Relaxed crystal structures

Co2HfGa (Fm-3m), relaxed in r2SCAN:
{"group": "Fm-3m", "cell": {"a": 6.014}, "sites": [["Co", "8c", 0.25, 0.25, 0.25], ["Hf", "4a", 0, 0, 0], ["Ga", "4b", 0.5, 0.5, 0.5]]}

Rh2MnSn (Fm-3m), relaxed in r2SCAN:
{"group": "Fm-3m", "cell": {"a": 6.257}, "sites": [["Rh", "8c", 0.25, 0.25, 0.25], ["Mn", "4a", 0, 0, 0], ["Sn", "4b", 0.5, 0.5, 0.5]]}
